Relaxed structures: Fm-3m MgO(100) on F-43m ZnTe(100)

4 cells of MgO(100) on 2 of ZnTe(100), with [01-1] along [001]; the film is strained by +2.8% and +2.8% in the plane and −1.3% along its normal. The learned potential PET-MAD placed the film on the substrate, for up to three pairs of terminations. DFT then relaxed up to 6 Å on each side of the interface, with the rest of the substrate held and the rest of the film rigid, and the same atoms of each slab alone.

The interface (36 Mg, 36 O, 12 Te and 12 Zn atoms), relaxed in r2SCAN+rVV10:
96
Lattice="4.303 4.303 0 -4.303 4.303 0 0 0 48" pbc="T T F"
Zn -0.003 0.005 6.526
Te 0.002 2.439 6.573
Te 0.004 6.177 6.57
Zn -2.15 2.154 8.164
Zn -2.147 6.455 8.162
Te -2.165 4.304 9.7
Te 2.165 4.303 9.7
Zn 0 0 11.225
Zn 0 4.303 11.225
Te 0 2.151 12.746
Te 0 6.455 12.746
Zn -2.151 2.151 14.268
Zn 2.151 2.151 14.268
Te -2.151 4.303 15.789
Te 2.151 4.303 15.789
Zn 0 0 17.31
Zn 0 4.303 17.31
Te 0 2.16 18.82
Te 0 6.447 18.821
Zn -2.151 2.153 20.334
Zn 2.151 2.153 20.333
Te -2.353 4.305 21.868
Te 2.355 4.305 21.867
Zn 0.001 4.309 22.764
O 0.002 4.312 24.79
Mg -2.212 4.312 24.923
Mg 2.217 4.312 24.923
O 0.002 0.009 25.03
Mg 0.002 2.087 24.991
O -2.149 2.161 24.978
O 2.153 2.161 24.978
Mg 0.002 6.537 24.991
Mg -2.149 2.161 27.021
O 0.002 2.182 27.036
Mg 2.154 2.161 27.021
O -2.128 4.312 27.027
Mg 0.002 4.313 27.028
O 2.132 4.312 27.027
O 0.002 6.443 27.036
Mg 0.002 0.009 27.051
O 0.002 0.01 29.098
O -2.149 2.161 29.1
Mg 0.002 2.167 29.1
O 2.154 2.161 29.1
Mg -2.143 4.313 29.095
O 0.002 4.313 29.105
Mg 2.148 4.313 29.095
Mg 0.002 6.458 29.1
Mg 0.002 0.01 31.167
Mg -2.149 2.161 31.167
O 0.002 2.161 31.167
Mg 2.154 2.161 31.167
O -2.149 4.313 31.167
Mg 0.002 4.313 31.167
O 2.154 4.313 31.167
O 0.002 6.464 31.167
O 0.002 0.01 33.233
O -2.149 2.161 33.233
Mg 0.002 2.161 33.233
O 2.154 2.161 33.233
Mg -2.149 4.313 33.233
O 0.002 4.313 33.233
Mg 2.154 4.313 33.233
Mg 0.002 6.464 33.233
Mg 0.002 0.01 35.298
Mg -2.149 2.161 35.298
O 0.002 2.161 35.298
Mg 2.154 2.161 35.298
O -2.149 4.313 35.298
Mg 0.002 4.313 35.298
O 2.154 4.313 35.298
O 0.002 6.464 35.298
O 0.001 0.008 37.352
O -2.151 2.159 37.352
Mg 0 2.16 37.367
O 2.152 2.159 37.352
Mg -2.152 4.311 37.367
O 0.001 4.311 37.352
Mg 2.151 4.311 37.367
Mg 0 6.463 37.367
Mg 0.003 0.009 39.434
Mg -2.149 2.16 39.434
O 0 2.159 39.416
Mg 2.154 2.16 39.434
O -2.151 4.31 39.416
Mg 0.002 4.312 39.434
O 2.151 4.31 39.416
O 0 6.462 39.416
O 0.002 0.007 41.514
O -2.15 2.158 41.514
Mg 0.002 2.158 41.491
O 2.153 2.158 41.514
Mg -2.149 4.31 41.491
O 0.002 4.31 41.514
Mg 2.154 4.31 41.491
Mg 0.002 6.461 41.491

The strained slab of Fm-3m MgO(100) alone (36 Mg and 36 O atoms), relaxed in r2SCAN+rVV10:
72
Lattice="4.303 4.303 0 -4.303 4.303 0 0 0 30.24" pbc="T T F"
O 0.003 0.013 6.825
O -2.148 2.164 6.825
O 2.155 2.164 6.825
O 0.004 4.316 6.825
Mg 0.004 2.164 6.869
Mg -2.148 4.316 6.869
Mg 2.155 4.316 6.869
Mg 0.004 6.467 6.869
Mg 0.004 0.013 8.914
Mg -2.148 2.164 8.914
O 0.003 2.164 8.922
Mg 2.155 2.164 8.914
O -2.148 4.316 8.922
Mg 0.004 4.316 8.914
O 2.155 4.316 8.922
O 0.003 6.467 8.922
O 0.003 0.013 10.986
O -2.148 2.164 10.986
Mg 0.004 2.164 10.987
O 2.155 2.164 10.986
Mg -2.148 4.316 10.987
O 0.004 4.316 10.986
Mg 2.155 4.316 10.987
Mg 0.004 6.467 10.988
Mg 0.004 0.013 13.055
Mg -2.148 2.164 13.055
O 0.004 2.164 13.055
Mg 2.155 2.164 13.055
O -2.148 4.316 13.055
Mg 0.004 4.316 13.055
O 2.155 4.316 13.055
O 0.004 6.468 13.055
O 0.004 0.013 15.12
O -2.148 2.164 15.12
Mg 0.004 2.164 15.12
O 2.155 2.164 15.12
Mg -2.148 4.316 15.12
O 0.004 4.316 15.12
Mg 2.155 4.316 15.12
Mg 0.004 6.468 15.12
Mg 0.004 0.013 17.186
Mg -2.148 2.164 17.186
O 0.004 2.164 17.186
Mg 2.155 2.164 17.186
O -2.148 4.316 17.186
Mg 0.004 4.316 17.186
O 2.155 4.316 17.186
O 0.004 6.468 17.186
O 0.002 0.011 19.239
O -2.15 2.163 19.239
O 2.154 2.163 19.239
O 0.002 4.314 19.239
Mg 0.001 2.163 19.254
Mg -2.151 4.315 19.254
Mg 2.152 4.315 19.254
Mg 0.001 6.466 19.254
Mg 0.004 0.012 21.321
Mg -2.148 2.163 21.321
O 0.001 2.162 21.303
Mg 2.155 2.163 21.321
O -2.15 4.314 21.303
Mg 0.004 4.315 21.321
O 2.153 4.314 21.303
O 0.001 6.465 21.303
O 0.003 0.01 23.401
O -2.149 2.162 23.401
Mg 0.004 2.162 23.378
O 2.154 2.162 23.401
Mg -2.148 4.313 23.378
O 0.003 4.313 23.401
Mg 2.155 4.313 23.378
Mg 0.004 6.465 23.378

The interface (36 Mg, 36 O, 12 Te and 12 Zn atoms), relaxed in r2SCAN+rVV10:
96
Lattice="4.303 4.303 0 -4.303 4.303 0 0 0 51.84" pbc="T T F"
Te 0.006 6.438 6.721
Zn -1.569 6.461 8.648
Zn 1.576 6.464 8.653
Te -2.152 4.312 10.044
Te 2.153 4.307 10.042
Zn 0 0.021 11.582
Zn 0.001 4.281 11.58
Te 0 2.151 13.094
Te 0 6.455 13.094
Zn -2.151 2.151 14.615
Zn 2.151 2.151 14.615
Te -2.151 4.303 16.136
Te 2.151 4.303 16.136
Zn 0 0 17.658
Zn 0 4.303 17.658
Te 0 2.151 19.179
Te 0 6.455 19.179
Zn -2.125 6.453 20.709
Zn 2.136 6.453 20.68
Te -2.176 4.28 22.228
Te 2.126 4.322 22.229
Zn -0.049 0.585 23.634
Zn -0.05 3.713 23.635
Te 0.395 2.149 25.525
Mg -0.482 2.135 28.602
O 1.69 2.135 28.575
Mg -2.614 4.284 28.615
O -0.464 4.292 28.568
Mg 1.689 4.29 28.615
O 3.839 4.281 28.568
Mg -0.462 6.438 28.618
O 1.68 6.438 28.573
O -0.465 2.135 30.662
Mg 1.686 2.135 30.66
O -2.615 4.287 30.666
Mg -0.463 4.286 30.659
O 1.688 4.287 30.666
Mg 3.84 4.287 30.659
O -0.464 6.438 30.669
Mg 1.687 6.438 30.661
Mg -0.463 2.135 32.732
O 1.688 2.135 32.73
Mg -2.613 4.287 32.733
O -0.462 4.286 32.73
Mg 1.69 4.287 32.733
O 3.841 4.287 32.73
Mg -0.463 6.438 32.733
O 1.689 6.438 32.731
O -0.462 2.135 34.8
Mg 1.69 2.135 34.8
O -2.613 4.287 34.8
Mg -0.462 4.287 34.8
O 1.69 4.287 34.8
Mg 3.841 4.287 34.8
O -0.462 6.438 34.8
Mg 1.69 6.438 34.8
Mg -0.462 2.135 36.866
O 1.69 2.135 36.866
Mg -2.613 4.287 36.866
O -0.462 4.287 36.866
Mg 1.69 4.287 36.866
O 3.841 4.287 36.866
Mg -0.462 6.438 36.866
O 1.69 6.438 36.866
O -0.462 2.135 38.931
Mg 1.69 2.135 38.931
O -2.613 4.287 38.931
Mg -0.462 4.287 38.931
O 1.69 4.287 38.931
Mg 3.841 4.287 38.931
O -0.462 6.438 38.931
Mg 1.69 6.438 38.931
Mg -0.464 2.134 41
O 1.688 2.134 40.985
Mg -2.616 4.285 41
O -0.463 4.285 40.985
Mg 1.687 4.285 41
O 3.84 4.285 40.985
Mg -0.464 6.437 41
O 1.688 6.437 40.985
O -0.464 2.133 43.049
O -2.615 4.284 43.049
O 1.688 4.284 43.049
O -0.464 6.436 43.049
Mg 1.69 2.134 43.067
Mg -0.461 4.285 43.067
Mg 3.842 4.285 43.067
Mg 1.69 6.437 43.067
Mg -0.461 2.132 45.124
O 1.689 2.132 45.147
Mg -2.613 4.284 45.124
O -0.462 4.284 45.147
Mg 1.69 4.284 45.124
O 3.841 4.284 45.147
Mg -0.462 6.435 45.124
O 1.689 6.435 45.147
